Relaxed structures from a DFT study of the Σ5 (310)[001] symmetric tilt grain boundary in rutile TiO2

They can include metastable forms and reference structures, such as a clean host or a free molecule. Learned potentials proposed many of the starting structures, and made any amorphous part.

One form of the boundary (88 O and 44 Ti atoms), relaxed in r2SCAN:
132
Lattice="2.953 0 0 0 14.5348 0 0 0 32.3982" pbc="T T T"
O 1.477 3.955 0.115
O 0 1.605 0.41
Ti 1.477 12.406 0.642
Ti 0 5.099 0.673
O 0 8.559 1.107
O 1.477 6.24 1.248
O 1.477 14.106 1.622
O 0 11.798 1.878
Ti 1.477 7.943 2.225
Ti 0 0.65 2.319
O 0 4.243 2.432
O 1.477 1.832 2.736
O 1.477 9.765 3.103
O 0 7.369 3.356
Ti 0 10.948 3.516
Ti 1.477 3.645 3.584
O 0 14.308 3.99
O 1.477 12.003 4.283
O 0 3.058 4.638
O 1.477 5.357 4.612
Ti 0 6.494 5.185
Ti 1.477 13.729 5.227
O 0 9.929 5.427
O 1.477 7.651 5.647
O 1.477 1.06 5.876
Ti 0 2.152 6.445
Ti 1.477 9.488 6.401
O 0 13.329 6.374
O 1.477 3.409 6.874
O 0 5.773 7.082
O 1.477 11.293 7.233
Ti 1.477 4.893 8.041
O 1.477 8.772 8.028
O 0 1.505 8.171
Ti 0 12.161 8.158
O 0 4.026 8.966
O 1.477 13.04 9.117
O 0 10.677 9.325
Ti 0 2.221 9.798
O 1.477 6.061 9.825
Ti 1.477 9.419 9.754
O 0 8.327 10.324
O 0 0.383 10.552
O 1.477 2.661 10.772
Ti 0 6.462 10.972
Ti 1.477 13.761 11.014
O 1.477 10.326 11.562
O 0 12.624 11.587
O 0 4.735 11.916
O 1.477 7.04 12.209
Ti 0 10.913 12.615
Ti 1.477 3.68 12.683
O 1.477 0.102 12.843
O 0 2.498 13.096
O 0 9.099 13.463
O 1.477 11.51 13.767
Ti 1.477 7.917 13.88
Ti 0 0.676 13.974
O 1.477 4.531 14.321
O 0 6.839 14.577
O 0 13.508 14.951
O 1.477 1.292 15.092
Ti 1.477 12.367 15.526
Ti 0 5.138 15.557
O 1.477 8.872 15.789
O 0 11.222 16.084
O 0 3.313 16.315
O 1.477 5.663 16.61
Ti 0 9.397 16.841
Ti 1.477 2.168 16.873
O 1.477 13.243 17.306
O 0 1.027 17.447
O 0 7.696 17.821
O 1.477 10.004 18.077
Ti 0 13.859 18.424
Ti 1.477 6.618 18.518
O 1.477 3.024 18.631
O 0 5.436 18.935
O 0 12.037 19.302
O 1.477 14.433 19.556
Ti 1.477 10.854 19.715
Ti 0 3.622 19.783
O 1.477 7.495 20.189
O 0 9.799 20.482
O 0 1.91 20.812
O 1.477 4.209 20.837
Ti 1.477 0.774 21.384
Ti 0 8.073 21.426
O 1.477 11.874 21.626
O 0 14.151 21.846
O 0 6.208 22.075
Ti 1.477 5.115 22.644
O 1.477 8.473 22.573
Ti 0 12.314 22.6
O 0 3.858 23.073
O 1.477 1.494 23.281
O 0 10.509 23.432
Ti 0 2.374 24.24
O 0 13.03 24.227
O 1.477 5.763 24.37
Ti 1.477 9.641 24.357
O 1.477 3.242 25.165
O 0 8.762 25.316
O 1.477 11.126 25.524
O 0 1.206 26.025
Ti 1.477 5.047 25.997
Ti 0 12.383 25.953
O 1.477 13.475 26.523
O 1.477 6.884 26.751
O 0 4.606 26.971
Ti 1.477 0.805 27.171
Ti 0 8.041 27.213
O 1.477 9.178 27.786
O 0 11.477 27.761
O 1.477 2.532 28.116
O 0 0.227 28.408
Ti 1.477 10.889 28.814
Ti 0 3.587 28.883
O 0 7.165 29.042
O 1.477 4.769 29.295
O 1.477 12.703 29.662
O 0 10.292 29.966
Ti 0 13.885 30.079
Ti 1.477 6.592 30.173
O 0 2.737 30.52
O 1.477 0.429 30.776
O 1.477 8.295 31.15
O 0 5.975 31.291
Ti 0 9.435 31.725
Ti 1.477 2.129 31.756
O 0 12.93 31.988
O 1.477 10.58 32.283

One form of the boundary (84 O and 42 Ti atoms), relaxed in r2SCAN:
126
Lattice="2.953 0 0 0 14.5348 0 0 -4.7418 31.0469" pbc="T T T"
O 0 3.967 0.108
O 1.477 1.605 0.397
Ti 1.477 5.189 0.548
Ti 0 12.379 0.633
O 1.477 8.528 1.121
O 0 6.228 1.253
O 0 14.097 1.647
O 1.477 11.783 1.892
Ti 1.477 0.608 2.347
Ti 0 7.913 2.35
O 1.477 4.227 2.442
O 0 1.837 2.724
O 0 9.725 3.105
O 1.477 7.32 3.374
Ti 0 3.665 3.458
Ti 1.477 10.955 3.539
O 1.477 -0.223 4.023
O 0 11.966 4.296
O 1.477 2.966 4.621
O 0 5.251 4.642
Ti 0 -0.792 5.311
Ti 1.477 6.357 5.352
O 1.477 9.831 5.415
O 0 7.534 5.672
O 0 1.014 5.985
Ti 1.477 2.292 6.286
Ti 0 9.429 6.407
O 1.477 13.271 6.4
O 0 3.373 6.828
O 1.477 5.699 7.162
O 0 11.195 7.234
O 0 8.666 8.012
Ti 1.477 12.007 8.231
Ti 0 4.847 8.261
O 0 1.514 8.677
O 1.477 3.845 8.933
O 0 12.889 9.165
O 1.477 10.529 9.332
Ti 1.477 1.941 9.729
Ti 0 9.223 9.773
O 0 5.87 9.879
O 1.477 8.157 10.306
O 1.477 0.202 10.603
O 0 2.566 10.948
Ti 0 -0.951 11.082
Ti 1.477 6.318 11.18
O 0 10.139 11.558
O 1.477 12.455 11.627
O 1.477 4.612 12.023
O 0 6.914 12.245
Ti 0 3.413 12.605
Ti 1.477 10.702 12.636
O 0 -0.058 12.906
O 1.477 2.318 13.224
O 1.477 8.945 13.518
O 0 11.324 13.759
Ti 1.477 0.509 14.029
Ti 0 7.824 14.123
O 0 4.342 14.394
O 1.477 6.679 14.622
O 1.477 -1.224 14.962
O 0 1.095 15.196
Ti 0 -2.371 15.523
Ti 1.477 4.896 15.523
O 0 8.698 15.851
O 1.477 11.017 16.085
O 1.477 3.114 16.425
O 0 5.451 16.653
Ti 0 1.969 16.924
Ti 1.477 9.284 17.018
O 0 -1.531 17.288
O 1.477 0.848 17.529
O 1.477 7.475 17.823
O 0 9.851 18.141
Ti 1.477 -0.909 18.411
Ti 0 6.38 18.442
O 0 2.879 18.802
O 1.477 5.181 19.024
O 1.477 -2.662 19.42
O 0 -0.346 19.488
Ti 1.477 3.475 19.867
Ti 0 10.744 19.965
O 0 7.227 20.099
O 1.477 9.591 20.444
O 1.477 1.636 20.741
O 0 3.923 21.168
Ti 0 0.57 21.274
Ti 1.477 7.852 21.318
O 1.477 -0.736 21.715
O 0 -3.096 21.882
O 1.477 5.948 22.114
O 0 8.279 22.37
Ti 1.477 -2.214 22.816
Ti 0 4.946 22.786
O 0 1.127 23.035
O 0 -1.402 23.813
O 1.477 4.094 23.885
O 0 6.42 24.219
O 1.477 -3.478 24.647
Ti 0 0.364 24.64
Ti 1.477 7.501 24.761
O 0 8.779 25.062
O 0 2.259 25.374
O 1.477 -0.038 25.632
Ti 1.477 3.436 25.695
Ti 0 10.585 25.736
O 0 4.542 26.404
O 1.477 6.827 26.426
O 0 -2.173 26.751
O 1.477 10.016 27.024
Ti 1.477 -1.162 27.508
Ti 0 6.128 27.589
O 1.477 2.472 27.673
O 0 0.068 27.942
O 0 7.955 28.323
O 1.477 5.566 28.605
Ti 0 1.88 28.697
Ti 1.477 9.185 28.7
O 1.477 -1.99 29.155
O 0 -4.304 29.4
O 0 3.565 29.794
O 1.477 1.265 29.926
Ti 0 -2.586 30.414
Ti 1.477 4.604 30.499
O 1.477 8.188 30.65
O 0 5.826 30.938

One form of the boundary (88 O and 44 Ti atoms), relaxed in r2SCAN:
132
Lattice="2.953 0 0 0 14.5348 0 0.0001 5.8425 32.4146" pbc="T T T"
Ti 0 0 0
Ti 1.477 7.267 0
O 2.953 3.461 0.336
O 1.476 1.138 0.568
O 1.476 9.052 0.869
O 2.953 6.698 1.142
Ti 1.478 2.942 1.413
Ti 2.947 10.153 1.488
O 0.002 13.651 1.793
O 1.476 11.322 2
O 1.475 4.652 2.341
O 2.952 2.332 2.606
Ti 0.001 5.805 2.942
Ti 1.419 13.053 2.931
O 0 9.323 3.194
O 1.475 6.926 3.465
O 1.478 14.849 3.814
O 0.002 12.471 4.073
Ti 0 1.492 4.27
Ti 1.477 8.742 4.375
O 2.948 4.871 4.707
O 1.478 2.545 5.005
O 1.479 10.437 5.341
O 0 8.135 5.387
Ti 1.574 4.331 5.895
Ti 2.948 11.621 5.906
O 0 14.988 6.127
O 1.478 12.729 6.371
O 1.479 6.16 6.621
O 2.952 3.887 7.103
Ti 1.477 14.639 7.146
Ti 0.005 7.246 7.205
O 1.478 8.502 7.624
O 0 10.865 7.83
O 1.474 1.84 7.933
O 1.479 13.845 8.738
Ti 0.005 2.821 8.843
Ti 1.478 10.01 8.79
O 0.001 6.58 8.92
O 0 9.113 9.713
O 1.477 3.614 9.785
O 0.001 15.79 10.038
Ti 1.478 14.58 10.428
Ti 0.001 7.325 10.528
O 1.478 11.162 10.569
O 0.002 13.437 11.032
O 2.951 5.485 11.287
O 1.477 7.755 11.518
Ti 0.015 11.65 11.697
Ti 1.474 4.381 11.852
O 2.952 3.187 12.312
O 1.477 15.4 12.281
O 2.952 9.836 12.657
O 1.474 12.161 12.962
Ti 1.503 8.78 13.35
Ti 2.953 16.01 13.311
O 1.475 5.22 13.574
O 2.952 7.609 13.833
O 2.953 14.201 14.226
O 1.477 16.604 14.458
Ti 1.477 13.043 14.655
Ti 0.001 5.828 14.785
O 1.477 9.628 15.061
O 2.953 11.927 15.333
O 0 4.071 15.645
O 1.476 6.412 15.842
Ti 1.477 2.921 16.207
Ti 0 10.189 16.207
O 1.477 13.965 16.572
O 0 16.306 16.77
O 0 8.451 17.081
O 1.476 10.749 17.354
Ti 2.952 14.55 17.629
Ti 1.477 7.334 17.76
O 1.477 3.773 17.956
O 0.001 6.177 18.188
O 0.001 12.769 18.582
O 1.478 15.157 18.841
Ti 0.001 4.367 19.103
Ti 1.451 11.597 19.065
O 1.479 8.217 19.452
O 0.002 10.541 19.758
O 1.476 4.978 20.134
O 0.001 17.19 20.103
Ti 1.479 15.996 20.562
Ti 2.938 8.727 20.717
O 1.476 12.623 20.896
O 0.002 14.892 21.127
O 2.952 6.94 21.383
O 1.476 9.215 21.845
Ti 2.953 13.052 21.886
Ti 1.475 5.797 21.987
O 2.952 4.588 22.377
O 1.477 16.764 22.63
O 0 11.265 22.702
O 2.952 13.797 23.494
Ti 1.475 10.368 23.625
Ti 2.949 17.557 23.571
O 1.474 6.533 23.677
O 1.479 18.537 24.482
O 0 9.513 24.584
O 1.475 11.875 24.791
Ti 2.948 13.131 25.209
Ti 1.476 5.738 25.268
O 0.001 16.49 25.312
O 1.475 14.217 25.794
O 1.475 7.648 26.044
O 0 5.39 26.288
Ti 0.005 8.756 26.508
Ti 1.379 16.047 26.52
O 0 12.242 27.027
O 1.475 9.94 27.073
O 1.475 17.832 27.41
O 0.005 15.507 27.708
Ti 1.476 11.635 28.04
Ti 0 18.886 28.144
O 2.951 7.906 28.342
O 1.475 5.528 28.6
O 1.478 13.451 28.949
O 0 11.054 29.221
Ti 1.535 7.324 29.484
Ti 2.952 14.572 29.473
O 0.001 18.045 29.808
O 1.479 15.725 30.073
O 1.477 9.055 30.415
O 2.951 6.726 30.622
Ti 0.006 10.224 30.926
Ti 1.476 17.436 31.002
O 0 13.679 31.272
O 1.478 11.325 31.546
O 1.477 19.24 31.846
O 0 16.916 32.079

The cleaved cell (88 O and 44 Ti atoms), relaxed in r2SCAN:
132
Lattice="2.953 0 0 0 14.5348 0 0 0 45.3982" pbc="T T F"
O 1.458 12.098 6.184
O 2.936 5.975 6.566
Ti 1.459 5.18 7.332
Ti 2.934 12.147 7.269
O 1.46 1.46 7.627
O 2.936 3.816 7.671
O 2.935 10.418 7.996
Ti 2.936 2.106 8.479
O 1.459 12.891 8.481
O 1.458 5.959 9.024
Ti 1.459 9.452 8.965
O 2.935 8.277 9.182
O 2.936 0.369 9.699
O 1.459 2.757 9.849
Ti 1.46 13.813 10.12
Ti 2.934 6.43 10.271
O 1.459 10.309 10.511
O 2.936 12.614 10.826
O 2.935 4.775 11.069
O 1.458 7.133 11.27
Ti 1.459 3.462 11.493
Ti 2.936 11.025 11.788
O 1.459 0.111 12.028
O 2.935 2.467 12.196
O 2.937 9.13 12.528
O 1.459 11.448 12.846
Ti 2.936 0.668 13.112
Ti 1.421 8.007 13.109
O 1.459 4.523 13.438
O 2.936 6.864 13.636
O 2.934 13.473 14.069
O 1.459 1.288 14.26
Ti 2.937 5.029 14.501
Ti 1.455 12.422 14.773
O 1.455 8.887 14.883
O 2.933 11.217 15.197
O 2.934 3.312 15.453
O 1.458 5.69 15.71
Ti 1.461 2.158 16.007
Ti 2.929 9.415 16.01
O 1.456 13.248 16.428
O 2.934 1.026 16.602
O 2.932 7.711 16.916
O 1.455 10.01 17.177
Ti 1.453 6.509 17.416
Ti 2.932 13.89 17.644
O 1.456 3.022 17.78
O 2.931 5.43 18.029
O 2.931 12.058 18.415
O 1.455 14.446 18.687
Ti 2.937 3.639 18.911
Ti 1.457 10.841 18.874
O 1.451 7.489 19.303
O 2.93 9.819 19.576
O 2.932 1.933 19.979
O 1.456 4.223 19.967
Ti 2.88 7.926 20.453
Ti 1.456 0.857 20.63
O 1.455 11.892 20.723
O 2.932 14.176 20.96
O 2.93 6.187 21.217
O 1.464 8.483 21.699
Ti 2.931 12.359 21.685
Ti 1.452 5.035 21.82
O 2.931 3.845 22.232
O 1.456 1.479 22.453
O 2.933 10.531 22.519
Ti 1.451 9.575 23.305
O 2.931 13.075 23.304
Ti 2.935 2.324 23.534
O 1.452 5.766 23.521
O 1.458 3.246 24.318
O 2.933 8.764 24.391
O 1.454 11.135 24.596
Ti 2.928 12.324 24.983
O 2.939 1.213 25.159
Ti 1.457 5.105 25.164
O 1.454 13.462 25.615
O 1.455 6.916 25.878
O 2.934 4.615 26.111
Ti 2.93 8.133 26.239
Ti 1.404 0.672 26.378
O 2.931 11.502 26.848
O 1.455 9.208 26.864
O 1.455 2.533 27.281
O 2.931 0.207 27.544
Ti 1.454 10.986 27.89
Ti 2.932 3.532 28.015
O 2.93 7.166 28.175
O 1.455 4.786 28.435
O 1.454 12.69 28.791
O 2.93 10.295 29.028
Ti 1.454 6.561 29.212
Ti 2.929 13.846 29.401
O 2.93 2.758 29.683
O 1.454 0.433 29.918
O 1.452 8.298 30.241
O 2.93 5.98 30.456
Ti 2.926 9.457 30.698
Ti 1.453 2.169 30.95
O 2.932 12.942 31.11
O 1.453 10.564 31.36
O 1.453 3.959 31.722
O 2.93 1.611 31.958
Ti 2.928 5.188 32.159
Ti 1.442 12.298 32.278
O 2.93 8.544 32.586
O 1.453 6.239 32.828
O 1.453 14.092 33.203
O 2.929 11.757 33.361
Ti 1.453 8.115 33.647
Ti 2.929 0.549 33.922
O 2.929 4.239 34.093
O 1.453 1.861 34.306
O 1.453 9.714 34.578
O 2.93 7.394 34.897
Ti 1.453 3.548 35.063
Ti 2.93 10.923 35.287
O 2.929 14.385 35.563
O 1.453 12.004 35.704
O 1.453 5.372 36.217
O 2.929 3.062 36.336
Ti 2.93 6.532 36.447
O 2.929 9.989 36.916
Ti 1.453 13.757 36.943
O 1.452 7.509 37.411
O 1.452 0.93 37.726
O 2.929 13.099 37.787
Ti 2.93 2.315 38.027
Ti 1.452 9.241 38.131
O 1.453 3.118 38.784
O 2.928 9.193 39.214

The cleaved cell (40 O and 20 Ti atoms), relaxed in r2SCAN:
60
Lattice="2.953 0 0 0 14.5348 0 0 0 27.5348" pbc="T T F"
O 1.525 9.553 5.852
Ti 0.047 9.71 6.915
O 0.057 7.724 7.109
O 0.028 13.45 7.402
O 1.508 11.077 7.657
O 1.545 5.166 7.797
Ti 1.505 12.8 8.238
Ti 0.062 6.49 8.284
O 0.027 2.654 8.371
Ti 1.475 3.657 8.848
O 0.035 9.363 9.039
O 1.505 0.336 9.447
O 1.536 7.117 9.353
O 0.023 12.469 9.751
Ti 0.022 1.205 10.143
O 0.149 4.713 10.108
Ti 1.512 8.914 10.116
O 1.528 2.623 10.574
O 1.496 10.566 11.067
O 0.029 8.262 11.341
Ti 0.018 11.788 11.377
Ti 1.319 4.379 11.641
O 0.015 0.598 11.864
O 1.491 12.834 12.15
O 1.486 6.119 12.371
O 2.904 3.833 12.658
Ti 0.017 7.37 12.924
Ti 1.475 14.471 13.112
O 0.002 10.704 13.381
O 1.491 8.334 13.647
O 1.467 1.847 13.888
O 0.002 14.012 14.154
Ti 1.483 10.245 14.423
Ti 2.94 2.811 14.61
O 0.053 6.349 14.877
O 1.472 4.063 15.164
O 1.467 11.882 15.385
O 2.943 9.583 15.671
Ti 1.639 5.802 15.894
O 2.928 1.92 16.193
Ti 2.94 12.928 16.158
O 1.461 14.15 16.468
O 1.43 7.558 16.961
Ti 1.445 1.267 17.418
O 2.809 5.468 17.427
Ti 2.936 8.976 17.392
O 2.935 12.247 17.784
O 1.453 9.845 18.088
O 1.422 3.065 18.182
O 2.923 0.818 18.496
Ti 1.482 6.524 18.687
O 2.931 7.528 19.164
Ti 2.895 3.691 19.251
Ti 1.452 11.916 19.297
O 1.412 5.016 19.737
O 1.45 13.639 19.877
O 2.93 11.266 20.133
O 2.901 2.458 20.426
Ti 2.911 0.471 20.62
O 1.433 0.628 21.683
